Relaxed surfaces of Lu2Se4CuLi (Pm)

Miller indices refer to the conventional cell with roughly a = 7.0 Å, b = 4.0 Å, c = 6.6 Å, beta = 90.3°. A slab's termination, or an adsorbate's site, needn't be the most stable one. Unless it was free, the lattice is the bulk crystal's, which may come from another functional.

A (001) slab (2 Cu, 2 Li, 4 Lu and 8 Se atoms), relaxed in r2SCAN+rVV10 with the first 6 atoms held:
16
Lattice="3.9916 0 0 0 6.9053 0 0 0 26.8054" pbc="T T F"
Se 1.996 1.37 11.604
Se 0 4.86 11.687
Li 0 2.466 12.659
Cu 0 5.09 14.146
Se 1.996 6.252 14.924
Se 0 2.798 15.063
Cu 0 4.83 8.147
Se 1.996 6.06 8.342
Se 0 2.516 8.45
Lu 0 0.253 10.053
Lu 1.996 3.669 10.051
Lu 0 0.434 16.587
Lu 1.996 3.993 16.578
Se 1.996 1.632 18.193
Se 0 5.104 18.183
Li 0 2.82 19.113

A (11-2) slab (5 Cu, 5 Li, 10 Lu and 20 Se atoms), relaxed in r2SCAN+rVV10 with the first 8 atoms held:
40
Lattice="7.976 0 0 -3.7737 9.4191 0 0 0 25.5922" pbc="T T F"
Se 5.767 2.555 12.409
Se 1.78 2.459 12.508
Cu -0.204 3.921 12.642
Lu -0.233 0.581 12.814
Lu 3.813 0.566 12.781
Li 4.065 6.496 13.054
Se -1.963 8.078 13.111
Se 1.992 8.034 13.183
Se -2.006 6.873 7.621
Se 1.999 6.874 7.644
Li 0.056 1.589 8.16
Se 5.97 3.039 8.226
Se 1.998 3.139 8.16
Lu -0.025 4.952 8.225
Lu 4.008 4.953 8.188
Cu -0.003 7.976 8.21
Se 3.779 0.092 10.006
Se 7.763 0.009 10.079
Cu 5.786 1.548 10.172
Lu -1.99 7.528 10.389
Lu 2.003 7.533 10.389
Li 2.039 3.907 10.586
Se 3.998 5.572 10.778
Se 0.004 5.566 10.856
Se 3.769 4.919 14.827
Se -0.211 5.042 14.761
Cu 1.802 6.504 15.109
Lu 1.763 3.042 15.238
Lu 5.798 3.008 15.217
Se 3.792 1.129 15.54
Se -0.191 1.079 15.565
Li -1.752 8.732 15.593
Cu 3.799 8.507 16.836
Se 1.737 7.477 17.312
Lu -0.227 5.543 17.382
Lu 3.765 5.574 17.427
Se -2.22 7.455 17.697
Li 3.767 2.083 17.933
Se 5.762 3.657 17.913
Se 1.782 3.69 17.973

A (201) slab (4 Cu, 4 Li, 8 Lu and 16 Se atoms), relaxed in r2SCAN+rVV10 with the first 16 atoms held:
32
Lattice="3.9916 0 0 0 14.996 0 0 0 25.7093" pbc="T T F"
Li 0 5.734 10.625
Se 1.996 4.276 11.06
Se 0 11.865 11.068
Lu 1.996 9.891 11.25
Lu 0 2.348 11.301
Se 1.996 0.372 11.45
Se 0 7.99 11.52
Cu 0 14.118 12.079
Li 0 11.532 13.63
Se 0 2.667 14.073
Se 1.996 10.074 14.065
Lu 1.996 0.693 14.255
Lu 0 8.146 14.306
Se 1.996 6.17 14.456
Se 0 13.788 14.525
Cu 0 4.92 15.084
Se 1.996 13.279 7.671
Li 0 14.856 7.847
Se 0 6.037 8.057
Lu 1.996 4.205 8.381
Se 1.996 9.571 8.438
Lu 0 11.567 8.384
Se 0 2.259 8.46
Cu 0 8.249 9.059
Li 0 2.406 16.781
Se 1.996 0.78 17.124
Lu 1.996 6.473 17.125
Se 0 8.438 17.092
Lu 0 13.783 17.184
Cu 0 10.777 17.374
Se 0 4.714 17.597
Se 1.996 11.987 17.755
